Crystal record: Y2Mn3FeSi4 (P-4m2)

The starting structure is a guess, made by putting other elements into another crystal's structure, and relaxing or resizing it with learned potentials.

PBEsol: plane-wave DFT (VASP), gave the structure
PET-OMat-S: machine-learned potential, relaxed for itself
r2SCAN: meta-GGA DFT (VASP), at the PBEsol geometry

Computing times, on virtual CPUs of a shared Intel Xeon server
Method | k-points | One run
PBEsol (VASP) | 9×9×3 | not given
r2SCAN (VASP) | 9×9×3 | not given
PET-OMat-S | n/a | under 1 s on 1 CPU
PBEsol+DMFT (w2dynamics) | 10×10×4 | 8.3 min on 16 CPUs
One run is the wall time to compute the 10-atom cell from scratch, at fixed geometry with those k-points, plus any analysis of its bands, orbitals and charges, which differs between methods. DMFT's k-points and times are for primitive cells, which can have fewer atoms, and one run covers its bands and all the iterations of its loop.

The formation energy's elemental references include antiferromagnetic fcc Mn. The density of states is a broadened average over interpolated bands, and can be 20% or more from the value at the Fermi level itself. The spins were started parallel, and another order may lie lower. The k-mesh alone can make changes of about 3% in the density of states, so its trend here is hardly resolved.

The crystal is tetragonal (P-4m2). Its primitive cell in POSCAR format:
Y2Mn3FeSi4
1.0
0 2.7179 -2.7179
0 2.7179 2.7179
10.1395 0 0
Si Mn Fe Y
4 3 1 2
Direct
0 0.5 0.6256
0.5 0 0.3744
0 0.5 0.8693
0.5 0 0.1307
0 0 0
0.5 0.5 0
0.5 0.5 0.5
0 0 0.5
0 0.5 0.2523
0.5 0 0.7477

At 0 K, PET-OMat-S finds no imaginary vibration in a supercell of 40 atoms.

Property | Method and value
Formation energy (eV/atom) | PBEsol gives −0.697, PET-OMat-S gives −0.660
Spin moment per atom (μB) | PBEsol gives 0.60, r2SCAN gives 0.77
Volume per atom (Å³) | PBEsol gives 14.98, PET-OMat-S gives 15.48
Bulk modulus (GPa) | PET-OMat-S gives 127
Density of states at E_F (states/eV per atom) | PBEsol gives 0.50, r2SCAN gives 0.52

It has no band gap in PBEsol, and the states at the Fermi level are mainly Mn d and Fe d. Dynamical mean-field theory (PBEsol+DMFT in w2dynamics; U = 6.6 eV and J = 0.82 eV on Fe d; U = 6 eV and J = 0.76 eV on Mn d) describes the paramagnet at 600 K. Such results depend on U and J. The paramagnet is a bad metal, in which d electrons of Mn scatter too strongly to form quasiparticles, so it has no mass enhancement. It has unscreened d moments of up to 2.0 μB.